Relaxed structures: F-43m GaP(110) on P4mm BaTiO3(100)

3 cells of GaP(110) on 4 of BaTiO3(100), with [1-10] along [010]; the film is strained by +3.5% and −0.9% in the plane and −0.1% along its normal. The learned potential PET-MAD placed the film on the substrate, for up to three pairs of terminations. DFT then relaxed up to 6 Å on each side of the interface, with the rest of the substrate held and the rest of the film rigid, and the same atoms of each slab alone.

The interface (20 Ba, 30 Ga, 60 O, 30 P and 20 Ti atoms), relaxed in r2SCAN+rVV10:
160
Lattice="3.9762 0 0 0 16.1516 0 0 0 51.2" pbc="T T F"
Ba 0.01 0.02 6.82
O 1.981 1.968 6.775
Ba 0.01 4.058 6.82
O 1.981 6.006 6.775
Ba 0.01 8.096 6.82
O 1.981 10.044 6.775
Ba 0.01 12.134 6.82
O 1.981 14.082 6.775
O 3.968 1.98 8.686
Ti 2.004 2.074 8.668
O 1.986 3.969 8.678
O 3.968 6.018 8.686
Ti 2.004 6.112 8.668
O 1.986 8.007 8.678
O 3.968 10.056 8.686
Ti 2.004 10.15 8.668
O 1.986 12.045 8.678
O 3.968 14.093 8.686
Ti 2.004 14.188 8.668
O 1.986 16.083 8.678
Ba 0.004 0.014 10.725
O 1.986 1.972 10.715
Ba 0.004 4.052 10.725
O 1.986 6.01 10.715
Ba 0.004 8.089 10.725
O 1.986 10.048 10.715
Ba 0.004 12.127 10.725
O 1.986 14.086 10.715
O 0 1.974 12.686
Ti 1.988 2.087 12.686
O 1.988 3.953 12.686
O 0 6.012 12.686
Ti 1.988 6.125 12.686
O 1.988 7.991 12.686
O 0 10.05 12.686
Ti 1.988 10.163 12.686
O 1.988 12.029 12.686
O 0 14.088 12.686
Ti 1.988 14.201 12.686
O 1.988 16.067 12.686
Ba 0 0.013 14.674
O 1.988 1.974 14.674
Ba 0 4.051 14.674
O 1.988 6.012 14.674
Ba 0 8.088 14.674
O 1.988 10.05 14.674
Ba 0 12.126 14.674
O 1.988 14.088 14.674
O 0 1.974 16.662
Ti 1.988 2.087 16.662
O 1.988 3.953 16.662
O 0 6.012 16.662
Ti 1.988 6.125 16.662
O 1.988 7.991 16.662
O 0 10.05 16.662
Ti 1.988 10.163 16.662
O 1.988 12.029 16.662
O 0 14.088 16.662
Ti 1.988 14.201 16.662
O 1.988 16.067 16.662
Ba 0 0.013 18.65
O 1.988 1.974 18.65
Ba 0 4.051 18.65
O 1.988 6.012 18.65
Ba 0 8.088 18.65
O 1.988 10.05 18.65
Ba 0 12.126 18.65
O 1.988 14.088 18.65
Ti 1.92 2.084 20.62
Ti 2.045 6.12 20.628
O 0.035 10.036 20.624
Ti 1.934 10.195 20.64
O 1.994 12.027 20.608
O 0.027 14.102 20.603
Ti 1.93 14.206 20.625
O 1.994 16.085 20.598
O 0.034 1.998 20.66
O 1.988 3.953 20.66
O 3.946 5.985 20.696
O 1.988 7.939 20.653
O 1.996 1.933 22.636
O 2.026 10.052 22.585
O 2.001 14.061 22.551
Ba 3.949 16.092 22.584
Ba 3.975 4.071 22.718
Ba 0 8.144 22.697
Ba 3.941 12.161 22.654
O 1.988 6.014 22.766
O 1.981 16.057 24.291
Ti 1.987 1.947 24.522
O 1.988 3.69 24.49
O 0.077 10.116 24.538
O 2.001 12.101 24.548
Ti 1.992 6.262 24.642
Ti 1.873 10.277 24.551
O 0.068 14.108 24.606
Ti 1.855 14.23 24.567
O 2.006 8.024 24.654
O 0.014 6.146 24.936
O 0.004 1.71 25.102
Ga 0.022 0.728 26.822
P 2.015 15.568 26.897
P 2.01 5.044 27.016
Ga 0.02 6.2 27.082
P 2.059 10.483 27.092
Ga 0.07 11.616 27.474
P 0.026 2.267 28.736
Ga 2.014 3.596 28.854
P 0.036 7.78 28.851
Ga 2.025 9.047 28.944
P 0.039 13.267 29.041
Ga 2.024 14.566 28.978
Ga 0.033 1.048 30.783
P 2.021 5.015 30.781
Ga 0.034 6.362 30.784
P 2.023 10.447 30.84
Ga 0.035 11.757 30.865
P 2.022 15.896 30.881
P 0.034 2.374 32.741
Ga 2.021 3.697 32.741
P 0.034 7.758 32.741
Ga 2.021 9.081 32.741
P 0.034 13.142 32.741
Ga 2.021 14.464 32.741
Ga 0.033 1.005 34.661
P 2.022 5.066 34.661
Ga 0.033 6.388 34.661
P 2.022 10.45 34.661
Ga 0.033 11.772 34.661
P 2.022 15.834 34.661
P 0.034 2.374 36.581
Ga 2.021 3.697 36.58
P 0.034 7.758 36.581
Ga 2.021 9.081 36.58
P 0.034 13.142 36.581
Ga 2.021 14.464 36.58
Ga 0.033 1.005 38.5
P 2.022 5.066 38.5
Ga 0.033 6.388 38.5
P 2.022 10.45 38.5
Ga 0.033 11.772 38.5
P 2.022 15.834 38.5
P 0.037 2.35 40.431
Ga 2.025 3.68 40.396
P 0.037 7.734 40.431
Ga 2.025 9.064 40.396
P 0.037 13.118 40.431
Ga 2.025 14.448 40.396
P 2.027 5.064 42.327
P 2.027 10.448 42.327
P 2.027 15.832 42.327
Ga 0.04 1 42.401
Ga 0.04 6.384 42.401
Ga 0.04 11.768 42.401
Ga 2.02 3.315 43.864
Ga 2.02 8.699 43.864
Ga 2.02 14.083 43.864
P 0.034 2.211 44.442
P 0.034 7.595 44.442
P 0.034 12.979 44.442

The strained slab of F-43m GaP(110) alone (30 Ga and 30 P atoms), relaxed in r2SCAN+rVV10:
60
Lattice="3.9762 0 0 0 16.1516 0 0 0 30.72" pbc="T T F"
P 2.015 4.898 6.539
P 2.015 10.284 6.541
P 2.015 15.667 6.54
Ga 0.027 0.621 7.119
Ga 0.027 6.004 7.118
Ga 0.027 11.39 7.118
Ga 2.021 3.686 8.582
Ga 2.022 9.071 8.582
Ga 2.022 14.454 8.582
P 0.032 2.368 8.656
P 0.032 7.751 8.656
P 0.032 13.136 8.655
Ga 0.034 0.982 10.584
P 2.021 5.036 10.55
Ga 0.034 6.366 10.583
P 2.021 10.421 10.551
Ga 0.034 11.751 10.583
P 2.021 15.804 10.55
P 0.033 2.365 12.48
Ga 2.02 3.688 12.48
P 0.033 7.749 12.48
Ga 2.02 9.072 12.48
P 0.033 13.133 12.48
Ga 2.02 14.456 12.48
Ga 0.032 0.996 14.399
P 2.021 5.057 14.4
Ga 0.032 6.38 14.399
P 2.021 10.441 14.4
Ga 0.032 11.764 14.399
P 2.021 15.825 14.4
P 0.033 2.365 16.319
Ga 2.02 3.688 16.319
P 0.033 7.749 16.319
Ga 2.02 9.072 16.319
P 0.033 13.133 16.319
Ga 2.02 14.456 16.319
Ga 0.032 0.996 18.239
P 2.021 5.057 18.239
Ga 0.032 6.38 18.239
P 2.021 10.441 18.239
Ga 0.032 11.764 18.239
P 2.021 15.825 18.239
Ga 2.024 3.671 20.135
Ga 2.024 9.055 20.135
Ga 2.024 14.439 20.135
P 0.036 2.342 20.17
P 0.036 7.726 20.17
P 0.036 13.109 20.17
Ga 0.038 0.992 22.139
P 2.026 5.056 22.066
Ga 0.038 6.376 22.139
P 2.026 10.44 22.066
Ga 0.038 11.759 22.139
P 2.026 15.823 22.066
Ga 2.019 3.307 23.603
Ga 2.019 8.69 23.603
Ga 2.019 14.074 23.603
P 0.033 2.202 24.181
P 0.033 7.586 24.181
P 0.033 12.97 24.181

The interface (20 Ba, 30 Ga, 60 O, 30 P and 20 Ti atoms), relaxed in r2SCAN+rVV10:
160
Lattice="3.9762 0 0 0 16.1516 0 0 0 51.84" pbc="T T F"
O 0.096 1.929 6.585
O 2.035 3.887 6.607
O 0.096 5.967 6.585
O 2.035 7.925 6.607
O 0.096 10.005 6.585
O 2.035 11.963 6.607
O 0.096 14.043 6.585
O 2.035 16.001 6.607
Ti 1.912 2.096 6.718
Ti 1.912 6.134 6.718
Ti 1.912 10.172 6.718
Ti 1.912 14.21 6.718
Ba 3.957 0.009 8.518
Ba 3.957 4.047 8.518
Ba 3.957 8.084 8.518
Ba 3.957 12.122 8.518
O 2.011 1.966 8.598
O 2.011 6.004 8.598
O 2.011 10.042 8.598
O 2.011 14.08 8.598
O 0.048 1.962 10.585
Ti 1.919 2.101 10.603
O 2.007 3.935 10.588
O 0.048 6 10.585
Ti 1.919 6.139 10.603
O 2.007 7.973 10.588
O 0.048 10.038 10.585
Ti 1.919 10.177 10.603
O 2.007 12.011 10.588
O 0.048 14.076 10.585
Ti 1.919 14.215 10.603
O 2.007 16.049 10.588
Ba 0 0.013 12.571
O 1.988 1.974 12.571
Ba 0 4.051 12.571
O 1.988 6.012 12.571
Ba 0 8.088 12.571
O 1.988 10.05 12.571
Ba 0 12.126 12.571
O 1.988 14.088 12.571
O 0 1.974 14.559
Ti 1.988 2.087 14.559
O 1.988 3.953 14.559
O 0 6.012 14.559
Ti 1.988 6.125 14.559
O 1.988 7.991 14.559
O 0 10.05 14.559
Ti 1.988 10.163 14.559
O 1.988 12.029 14.559
O 0 14.088 14.559
Ti 1.988 14.201 14.559
O 1.988 16.067 14.559
Ba 0 0.013 16.547
O 1.988 1.974 16.547
Ba 0 4.051 16.547
O 1.988 6.012 16.547
Ba 0 8.088 16.547
O 1.988 10.05 16.547
Ba 0 12.126 16.547
O 1.988 14.088 16.547
O 0 1.974 18.535
Ti 1.988 2.087 18.535
O 1.988 3.953 18.535
O 0 6.012 18.535
Ti 1.988 6.125 18.535
O 1.988 7.991 18.535
O 0 10.05 18.535
Ti 1.988 10.163 18.535
O 1.988 12.029 18.535
O 0 14.088 18.535
Ti 1.988 14.201 18.535
O 1.988 16.067 18.535
Ba 3.975 0.018 20.509
O 1.986 1.981 20.514
Ba 0.001 4.048 20.512
O 1.989 6.008 20.501
Ba 3.976 8.079 20.497
O 1.99 10.044 20.489
Ba 3.975 12.121 20.494
O 1.99 14.092 20.5
O 0.002 6.025 22.538
O 1.99 8.012 22.522
O 0.005 10.054 22.51
Ti 1.98 10.136 22.541
O 1.99 12.044 22.512
O 0.006 14.098 22.515
Ti 1.976 14.176 22.548
O 1.988 16.086 22.546
O 3.97 1.992 22.55
Ti 1.997 2.08 22.583
O 1.988 3.978 22.558
Ti 1.986 6.115 22.566
Ba 3.974 8.111 24.42
O 1.992 10.033 24.417
Ba 3.972 12.111 24.377
O 1.992 14.058 24.441
Ba 3.974 16.137 24.402
O 1.984 1.996 24.486
Ba 0.003 4.074 24.451
O 1.99 6.044 24.452
P 0.004 5.936 27.597
P 0.004 0.584 27.688
P 0.004 11.328 27.666
Ga 1.992 1.708 28.154
Ga 1.992 7.029 28.173
Ga 1.993 12.454 28.2
P 1.993 3.431 29.719
Ga 0.004 4.756 29.664
P 1.993 8.773 29.721
Ga 0.005 10.1 29.68
P 1.993 14.187 29.745
Ga 0.004 15.506 29.698
P 0.005 0.709 31.644
P 0.005 6.085 31.635
P 0.005 11.458 31.634
Ga 1.993 2.035 31.654
Ga 1.993 7.406 31.666
Ga 1.993 12.786 31.666
P 1.993 3.406 33.569
Ga 0.004 4.728 33.568
P 1.993 8.79 33.569
Ga 0.004 10.112 33.568
P 1.993 14.173 33.569
Ga 0.004 15.496 33.568
P 0.005 0.714 35.489
Ga 1.992 2.036 35.488
P 0.005 6.098 35.489
Ga 1.992 7.42 35.488
P 0.005 11.481 35.489
Ga 1.992 12.804 35.488
P 1.993 3.406 37.408
Ga 0.004 4.728 37.407
P 1.993 8.79 37.408
Ga 0.004 10.112 37.407
P 1.993 14.173 37.408
Ga 0.004 15.496 37.407
P 0.005 0.714 39.328
Ga 1.992 2.036 39.327
P 0.005 6.098 39.328
Ga 1.992 7.42 39.327
P 0.005 11.481 39.328
Ga 1.992 12.804 39.327
Ga 0.008 4.712 41.224
Ga 0.008 10.096 41.224
Ga 0.008 15.48 41.224
P 1.996 3.382 41.259
P 1.996 8.766 41.259
P 1.996 14.15 41.259
P 0.01 0.712 43.154
Ga 1.999 2.032 43.228
P 0.01 6.096 43.154
Ga 1.999 7.416 43.228
P 0.01 11.48 43.154
Ga 1.999 12.8 43.228
Ga 0.003 4.347 44.691
Ga 0.003 9.731 44.691
Ga 0.003 15.115 44.691
P 1.993 3.243 45.27
P 1.993 8.627 45.27
P 1.993 14.011 45.27
